Relaxed structures: amorphous Ti49Ta23Ge20Nb8 oxide

A learned potential made each cell by melting and quenching, and DFT then relaxed it at 0 K.

A cell of the glass, with its volume free (Ge6Nb3O67Ta7Ti15), relaxed in r2SCAN+rVV10:
98
Lattice="10.9288 0 0 0 10.9288 0 0 0 10.9288" pbc="T T T"
O 3.922 9.931 0.008
Ti 8.209 1.554 0.059
Ti 1.444 8.899 0.063
Ge 5.075 2.328 0.476
O 4.912 4.121 0.536
O 6.145 8.309 0.6
O 10.715 8.775 0.652
Ge 8.962 8.96 0.702
O 1.534 10.82 0.705
O 0.919 2.806 0.88
O 6.617 1.784 1.042
O 9.939 4.838 1.011
Ti 0.086 1.197 1.147
O 2.394 5.191 1.261
O 4.392 6.559 1.29
Ti 4.655 8.656 1.398
O 3.712 1.784 1.477
Ti 3.151 0.117 1.598
Ti 0.727 4.434 1.606
O 2.605 8.448 1.621
O 8.357 10.43 1.577
O 9.302 2.203 1.742
O 7.393 4.495 1.803
O 8.651 7.63 1.817
O 4.893 10.326 2.249
Ta 5.488 4.969 2.284
O 0.794 6.416 2.51
Ta 8.911 3.807 2.667
Nb 2.766 6.682 2.698
O 0.321 0.781 2.95
O 5.493 3.368 3.232
O 10.876 4.147 3.296
O 6.38 6.388 3.271
O 4.25 7.998 3.331
Ge 7.788 10.454 3.28
O 3.885 5.355 3.407
Ti 8.075 7.223 3.442
O 6.917 8.903 3.39
O 2.917 0.103 3.48
O 8.972 5.584 3.719
O 6.595 0.736 3.753
Ti 4.767 0.071 4.037
O 2.17 2.727 4.08
O 8.077 3.056 4.141
Nb 10.838 6.122 4.222
Nb 1.388 1.245 4.447
O 9.868 7.735 4.412
O 9.021 10.237 4.471
O 1.988 6.871 4.565
Ti 5.579 8.071 4.585
Ta 6.351 2.77 4.926
O 4.715 1.582 5.223
O 5.047 9.72 5.231
O 7.342 7.436 5.337
O 0.048 1.815 5.709
O 5.998 4.36 5.807
O 4.847 6.92 5.868
Ti 9.458 9.114 5.941
O 2.46 0.315 6.038
O 0.163 5.555 5.95
Ti 2.999 6.882 6.151
O 7.17 1.864 6.343
O 0.126 9.792 6.342
Ti 6.795 6.008 6.409
O 8.391 5.155 6.651
Ti 3.927 1.104 6.913
O 2.481 8.379 6.917
O 2.638 5.439 7.133
O 9.632 7.62 7.103
O 8.203 9.987 7.057
Ge 10.822 1.975 7.431
O 3.288 2.684 7.397
Ti 9.855 5.895 7.365
Ta 1.596 10.035 7.591
O 5.572 0.562 7.746
Ta 7.603 0.656 7.757
O 9.195 1.71 7.94
O 0.537 3.575 7.894
O 6.799 6.877 7.949
Ge 2.252 3.96 7.974
O 0.866 0.784 8.222
O 3.353 10.703 8.291
O 5.726 9.276 9.067
O 9.844 5.519 9.16
O 1.158 9.261 9.225
Ge 4.771 10.708 9.406
O 7.394 0.579 9.645
O 2.744 4.317 9.598
O 4.855 6.658 9.672
Ta 6.617 7.685 9.676
O 4.684 1.506 9.911
O 8.302 8.645 10.064
O 8.304 3.19 10.203
O 2.185 7.163 10.362
Ti 8.754 4.932 10.46
Ta 3.443 5.833 10.53
O 7.387 6.062 10.489
O 9.897 0.677 10.779

A cell of the glass, with its volume free (Ge6Nb2O69Ta8Ti16), relaxed in r2SCAN+rVV10:
101
Lattice="10.9094 0 0 0 10.9094 0 0 0 10.9094" pbc="T T T"
Ta 6.449 4.003 0.147
O 3.223 7.271 0.148
O 6.657 0.187 0.193
O 5.999 8.19 0.251
Ti 7.506 9.247 0.307
Nb 1.141 3.188 0.644
Ge 8.188 1.036 0.736
O 1.344 5.354 0.859
O 7.185 5.51 0.915
O 4.178 1.229 0.976
O 9.716 6.142 1.05
Ge 3.435 10.551 1.19
O 8.754 10.298 1.273
O 1.739 10.605 1.591
O 5.656 3.309 1.69
Ti 2.438 6.544 1.917
O 8.069 8.036 1.96
O 2.426 2.786 2.1
O 8.481 1.742 2.318
Ti 8.398 6.158 2.29
O 4.313 9.568 2.308
O 0.073 3 2.391
Ti 4.23 2.425 2.537
O 4.14 6.381 2.517
O 1.641 8.008 2.472
Ge 1.215 9.651 2.985
Ti 8.606 9.444 3.068
O 8.391 4.301 3.165
O 10.43 9.672 3.199
O 6.945 10.392 3.155
O 1.58 5.524 3.423
Ta 9.453 2.688 3.613
O 4.299 1.001 3.668
O 6.741 6.065 3.67
O 9.667 6.473 3.745
Ti 5.287 10.119 3.746
Ti 1.657 3.475 3.802
O 3.585 3.673 3.862
Ge 5.124 6.749 3.931
O 5.415 8.399 4.3
O 2.125 10.102 4.383
O 1.595 1.862 4.578
O 10.719 4.004 4.638
Ti 0.149 5.804 4.563
O 9.586 1.1 4.736
O 8.422 8.733 4.724
Ti 7.284 4.591 4.807
O 5.81 3.694 5.05
O 8.293 3.027 5.28
O 4.385 5.958 5.293
Ta 2.847 0.681 5.456
O 4.407 10.319 5.739
O 6.728 0.584 5.753
Ta 4.036 4.116 5.793
O 2.065 4.289 5.783
Ti 8.335 1.326 6.099
O 3.853 2.175 6.146
O 7.558 5.432 6.414
O 0.283 6.257 6.395
Ge 8.23 8.834 6.407
Ge 5.781 10.405 6.804
O 6.555 8.837 6.893
O 1.965 0.342 7.034
O 8.815 10.429 6.965
O 9.041 7.507 7.196
Ti 0.913 4.327 7.392
O 4.212 4.464 7.683
O 10.113 3.787 7.76
O 8.17 1.849 7.914
O 1.859 8.081 7.858
Ta 0.136 7.336 8.047
O 1.926 3.034 8.232
Ta 8.001 5.938 8.166
O 5.659 0.03 8.436
O 10.65 1.236 8.384
O 10.532 9.2 8.372
O 1.076 5.565 8.695
Ti 9.522 10.56 8.73
Ti 1.576 0.92 8.761
O 4.171 7.957 8.817
O 6.604 6.775 8.913
O 3.464 1.391 9.147
Ta 9.228 2.759 9.187
Ta 3.758 3.334 9.154
O 7.827 4.293 9.151
O 9.629 6.335 9.188
O 1.685 10.201 9.528
Ti 2.418 8.522 9.551
O 8.274 9.403 9.648
O 5.452 2.565 9.855
Ti 5.029 0.63 10
O 0.772 7.573 10.083
O 5.01 5.029 10.17
Nb 4.949 7.038 10.154
O 9.345 0.993 10.263
O 10.512 3.876 10.451
O 3.965 10.004 10.497
O 1.168 1.681 10.623
Ti 10.89 5.895 10.635
O 2.805 3.768 10.651
O 7.931 2.726 10.902

A cell of the glass, with its volume free (Ge7Nb3O69Ta7Ti15), relaxed in r2SCAN+rVV10:
101
Lattice="11.0417 0 0 0 11.0417 0 0 0 11.0417" pbc="T T T"
Ta 10.103 6.128 0.278
O 1.14 2.74 0.524
O 6.746 0.458 0.616
O 3.777 7.312 0.817
O 0.736 6.01 1.156
Ta 4.783 8.812 1.25
O 3.158 4.661 1.305
Ti 7.312 4.874 1.287
O 6.703 8.736 1.316
Ti 8.447 9.173 1.314
O 10.458 9.787 1.407
O 3.448 10.073 1.536
O 9.171 7.486 1.623
Ti 1.567 9.742 1.565
O 9.372 1.556 1.792
Ge 2.138 3.22 1.84
O 7.052 3.15 1.779
Ti 2.365 6.543 1.759
O 9.175 5.069 1.894
Nb 7.483 1.36 2.198
O 3.427 2.173 2.313
O 1.11 0.21 2.413
O 6.811 5.946 2.603
O 1.554 8.178 2.619
O 8.333 10.469 2.594
Ta 10.255 0.222 2.88
O 5.754 0.944 3.024
O 4.906 8.15 3.089
O 1.182 3.808 3.191
Nb 8.917 6.484 3.345
O 2.679 6.167 3.438
Ti 4.378 1.75 3.795
O 10.641 6.859 3.879
O 7.774 7.856 3.934
Ti 5.98 7.123 4.045
O 8.155 1.47 4.053
O 10.86 1.621 4.112
O 3.446 0.408 4.542
Ta 1.412 7.274 4.533
O 10.226 10.131 4.47
O 5.223 5.523 4.73
O 3.44 3.394 4.831
Ge 1.76 3.964 4.845
O 8.372 5.393 4.872
O 5.798 2.617 5.07
O 2.728 8.556 5.087
Ge 7.28 1.661 5.525
O 1.485 5.584 5.474
O 6.352 10.961 5.626
O 5.866 7.944 5.716
Ti 2.836 10.265 5.727
Ge 0.147 1.453 5.788
Ta 4.926 4.232 5.997
O 0.371 8.179 5.996
O 1.055 2.927 6.129
O 1.142 10.991 6.145
O 8.563 2.909 6.204
Ti 6.864 9.309 6.235
Ta 10.394 9.69 6.346
O 8.634 9.069 6.487
Ta 8.476 4.802 6.639
O 9.866 0.746 6.743
O 6.47 4.586 7.015
O 10.3 4.817 7.001
O 3.953 10.477 7.08
O 3.761 5.122 7.182
O 7.068 1.436 7.297
O 4.332 2.281 7.329
Ti 5.316 0.668 7.458
O 8.239 6.276 7.922
O 6.316 9.486 8.027
Ti 8.785 2.135 8.161
O 1.339 6.123 8.192
O 3.628 7.922 8.165
Ge 3.054 6.259 8.318
O 10.718 9.656 8.313
Ti 0.403 4.56 8.403
O 10.578 2.588 8.655
O 8.128 3.777 8.668
Ti 3.3 2.324 8.906
O 1.919 3.477 8.865
Ge 5.198 8.338 8.858
O 5.917 6.775 9.067
O 5.414 0.65 9.208
Ti 7.233 5.502 9.157
O 2.196 0.992 9.39
O 8.187 0.984 9.412
O 3.367 5.693 9.925
Ti 0.701 1.893 9.979
O 10.612 4.914 9.958
Ti 6.952 10.869 10.042
Nb 10.639 9.639 10.156
O 10.722 0.503 10.399
O 4.183 2.917 10.365
O 10.342 7.684 10.355
O 5.222 9.246 10.359
O 8.531 9.68 10.534
O 8.176 5.747 10.738
O 1.366 9.396 10.796
Ge 4.218 4.562 10.902
O 5.911 4.912 11.004

A cell of the glass, with its volume free (Ge6Nb3O69Ta7Ti16), relaxed in r2SCAN+rVV10:
101
Lattice="11.1575 0 0 0 11.1575 0 0 0 11.1575" pbc="T T T"
Nb 9.466 6.076 0.08
O 7.643 6.234 0.095
O 6.658 2.978 0.213
O 1.074 3.352 0.21
O 9.701 8.298 0.206
O 2.323 8.409 0.519
Ta 6.659 10.099 0.478
O 9.547 1.958 0.673
Nb 2.316 4.685 0.719
O 0.351 6.334 0.706
O 4.029 3.962 0.85
O 4.886 10.056 1.017
O 5.115 6.967 1.325
Ti 3.313 10.996 1.319
O 7.672 0.487 1.406
O 3.951 1.445 1.591
Ti 1.365 7.439 1.697
O 7.613 9.07 1.841
O 2.517 6.033 2.119
O 9.915 10.382 2.103
Ti 9.338 1.003 2.175
O 9.327 6.595 2.152
Ti 9.252 8.573 2.332
O 10.62 4.243 2.553
O 0.124 1.239 2.655
Ta 4.18 3.027 2.749
O 2.199 3.486 2.654
O 0.252 8.553 2.681
O 2.282 10.573 2.748
Ti 4.491 6.591 2.991
Ti 0.487 10.48 3.006
O 6.009 2.616 3.138
Ti 0.543 2.965 3.274
O 4.526 4.815 3.363
Ge 9.615 5.383 3.411
O 8.74 1.889 3.649
O 3.25 7.927 3.623
O 8.038 4.717 3.734
O 5.964 7.052 3.982
Ti 7.45 3.042 4.123
O 8.885 8.348 4.112
O 3.619 2.001 4.291
O 11.023 10.615 4.661
O 10.289 6.035 4.883
Ti 7.387 7.595 4.932
O 0.093 3.173 4.95
O 5.993 0.55 5.336
Ge 2.753 7.855 5.289
Ge 4.334 1.225 5.65
O 2.641 6.128 5.579
O 1.26 8.67 5.713
O 6.813 9.03 5.806
O 7.259 3.006 5.93
O 3.348 11.006 6.135
Ta 10.794 9.574 6.237
O 8.045 6.532 6.254
O 4.034 8.346 6.401
O 9.012 10.42 6.503
Ti 9.774 6.157 6.649
Ta 6.976 10.726 6.595
O 1.846 2.792 6.793
Ti 0.16 3.309 6.858
O 4.585 2.29 6.982
O 0.449 5.222 7.006
O 9.949 1.913 7.06
Ge 2.138 5.683 7.201
O 10.226 7.982 7.232
O 9.289 4.421 7.282
Ge 3.964 9.829 7.296
Ta 8.071 2.992 7.631
O 0.247 10.685 7.602
O 7.696 0.98 7.696
O 5.575 10.331 7.805
Ge 3.223 2.811 8
O 3.226 4.614 7.999
Ti 9.618 0.545 8.244
O 2.009 7.131 8.169
O 2.447 1.223 8.6
O 6.723 3.604 8.705
O 2.881 9.681 8.679
O 0.211 3.324 8.811
O 9.092 10.014 9.096
Ta 1.491 11.046 9.337
O 8.907 2.117 9.397
O 9.732 6.654 9.377
O 4.101 2.813 9.572
Nb 10.086 8.529 9.554
O 10.983 0.815 9.698
O 0.73 9.021 9.69
Ta 2.655 7.775 9.844
O 4.447 7.873 9.814
O 5.392 5.519 10.019
Ti 5.48 3.758 10.15
O 6.829 0.294 10.276
Ti 10.763 2.819 10.342
O 2.572 5.923 10.492
O 6.817 8.656 10.484
O 9.701 4.327 10.835
Ti 5.915 7.011 10.879
Ti 7.782 1.685 10.98
O 2.122 11.136 11.089

A cell of the glass, with its volume free (Ge7Nb2O71Ta8Ti16), relaxed in r2SCAN+rVV10:
104
Lattice="11.0082 0 0 0 11.0082 0 0 0 11.0082" pbc="T T T"
Ti 8.819 1.177 0.045
O 10.065 5.548 0.001
Ti 1.183 5.739 0.027
O 6.107 7.819 0.033
Ti 8.446 4.499 0.272
O 6.643 3.458 0.478
O 8.873 8.374 0.474
O 2.412 1.562 0.573
O 1.29 4.03 0.613
O 4.872 5.28 0.631
O 10.381 0.413 0.689
Ti 4.325 7.237 0.665
Ta 3.144 10.618 0.719
O 4.861 0.467 1.228
O 3.862 8.923 1.156
O 2.346 6.507 1.344
O 7.976 6.126 1.494
Ta 7.215 7.984 1.467
O 7.943 1.304 1.705
Ti 2.197 3.117 1.902
Ti 5.538 4.055 1.876
O 6.973 9.721 2.233
O 1.933 10.535 2.174
Nb 0.256 0.442 2.32
Ta 6.282 0.466 2.412
O 4.019 3.164 2.407
O 8.795 3.999 2.384
O 5.607 7.352 2.426
O 10.844 6.255 2.583
O 1.333 1.93 2.87
O 6.301 2.537 3.014
Ta 9.159 5.77 3.129
O 1.899 4.457 3.283
O 6.192 5.008 3.295
O 10.498 10.069 3.327
O 10.036 1.646 3.356
Ta 1.745 6.419 3.386
Nb 8.363 2.3 3.535
O 8.204 7.449 3.687
O 3.559 6.701 3.753
Ge 5.237 6.361 3.881
O 5.126 0.545 3.96
O 1.258 8.139 4.01
O 7.59 0.668 4.145
Ti 4.744 2.664 4.451
Ge 0.427 9.482 4.701
O 9.578 5.148 4.829
O 4.237 4.376 4.893
O 3.026 2.216 5.039
O 1.568 10.735 5.148
O 8.34 3.024 5.275
Ti 2.407 4.121 5.288
O 1.494 5.811 5.292
O 5.958 6.97 5.326
Ge 7.467 7.88 5.279
Ti 6.232 0.175 5.543
O 6.989 9.517 5.505
O 0.654 3.007 5.581
O 5.899 2.374 5.838
O 10.22 9.083 5.871
Ti 1.651 1.279 6.095
Ta 10.085 3.854 6.243
O 4.629 10.862 6.314
O 8.469 7.237 6.583
O 10.983 0.97 6.853
O 7.372 0.882 7.041
Ge 7.326 2.848 6.993
O 7.294 4.734 7.047
O 2.414 4.225 7.09
O 3.201 6.837 7.254
O 10.813 5.079 7.368
Ti 1.619 5.842 7.494
Ti 9.887 8.354 7.493
O 9.083 2.956 7.569
O 2.66 1.166 7.655
O 0.549 7.59 7.8
Ti 3.945 10.674 7.976
Ti 7.521 6.167 8.087
O 6.136 7.363 8.093
O 2.814 9.309 8.083
O 8.456 9.4 8.213
Ge 4.475 6.86 8.41
Ge 10.797 0.647 8.534
O 6.436 2.71 8.624
O 11.005 9.858 8.609
O 5.651 10.163 8.588
O 4.948 5.182 8.662
Ta 7.394 10.806 8.674
O 9.132 7.038 8.897
O 9.183 0.811 9.161
Ti 1.424 8.787 9.169
O 1.769 5.61 9.367
O 0.788 1.718 9.456
Ti 2.618 1.836 9.726
O 3.691 0.354 9.822
Ta 5.62 3.909 9.812
O 7.449 5.148 9.79
O 3.758 7.424 9.933
O 3.94 3.102 10.001
O 7.298 0.22 10.533
Ge 9.77 7.25 10.513
O 0.473 7.621 10.534
O 1.838 9.852 10.549
O 9.171 2.958 10.834

A cell of the glass, with its volume free (Ge6Nb3O69Ta7Ti16), relaxed in r2SCAN+rVV10:
101
Lattice="10.7569 0 0 0 10.7569 0 0 0 10.7569" pbc="T T T"
O 6.659 6.032 0.133
Ti 8.932 2.488 0.516
O 7.786 0.877 0.598
O 2.175 3.496 0.577
O 0.267 6.835 0.84
O 5.174 8.174 0.847
O 5.796 2.587 0.862
O 2.284 9.142 0.886
O 8.073 4.091 1.02
Ta 9.553 5.71 1.021
Ta 6.059 4.426 1.116
O 1.937 0.905 1.224
Ti 8.94 10.284 1.345
O 10.435 4.107 1.613
O 4.473 5.66 1.647
O 9.929 1.352 1.712
O 7.641 9.217 2.008
Ge 1.354 3.849 2.089
O 8.591 6.704 2.178
O 10.431 9.813 2.405
Ti 5.92 8.587 2.457
O 1.883 5.42 2.597
Ta 0.762 0.575 2.717
O 6.357 4.712 2.962
O 5.409 10.228 3.062
O 1.276 2.57 3.276
Ti 3.481 5.963 3.252
O 4.061 7.859 3.317
O 2.194 10.179 3.358
O 7.269 1.679 3.708
O 6.675 7.327 3.652
O 4.41 1.925 3.848
Ge 5.751 0.84 4.037
O 10.4 6.621 4.009
Ti 8.71 7.333 3.951
O 3.803 4.488 4.231
Ge 6.486 5.615 4.472
Nb 2.863 8.918 4.511
O 0.27 0.745 4.637
O 2.412 6.846 4.698
O 9.065 8.95 4.692
O 9.52 3.052 4.835
Ge 3.853 2.981 5.121
Ge 0.863 6.176 5.136
Ge 7.992 2.244 5.238
O 8.116 6.044 5.191
Ti 0.483 2.746 5.321
O 6.913 3.98 5.31
O 1.051 4.47 5.343
O 0.999 8.878 5.47
O 3.938 9.922 5.481
O 5.304 6.286 5.635
Ta 10.061 10.141 5.737
O 8.705 0.617 5.758
O 6.07 0.66 5.79
O 2.434 2.126 5.766
O 4.776 3.168 6.564
Ti 7.839 4.697 6.81
O 0.475 6.73 6.793
O 7.879 2.681 6.999
O 0.35 2.282 7.145
Ti 4.538 6.998 7.146
O 2.933 7.995 7.064
O 5.608 8.724 7.087
O 1.077 10.564 7.149
Nb 5.408 10.494 7.299
O 9.794 9.108 7.414
Ti 2.091 1.326 7.512
Ta 1.231 8.633 7.549
O 9.574 4.279 7.584
O 8.433 6.424 7.635
O 3.725 5.495 7.688
O 3.704 0.364 7.836
O 6.494 4.867 8.045
Ti 9.238 2.385 8.34
Ta 4.62 3.913 8.348
Nb 10.261 5.911 8.341
O 9.371 0.647 8.393
O 2.798 3.117 8.445
O 6.763 10.702 8.691
O 5.332 7.052 8.942
Ti 8.659 9.779 8.888
O 5.423 2.249 8.954
O 0.373 7.602 9.044
Ti 7.214 6.594 9.139
O 0.791 4.876 9.199
O 2.05 9.323 9.236
O 7.658 8.274 9.295
O 1.709 1.206 9.438
O 7.929 2.549 9.644
Ti 1.436 3.191 9.743
O 9.055 5.916 9.944
O 10.343 2.714 10.003
O 4.794 4.601 10.181
Ti 6.134 1.305 10.277
O 2.862 6.765 10.346
O 9.533 9.686 10.474
O 4.554 0.254 10.618
Ti 1.513 7.851 10.628
Ta 2.713 10.685 10.561
Ti 4.657 6.685 10.695
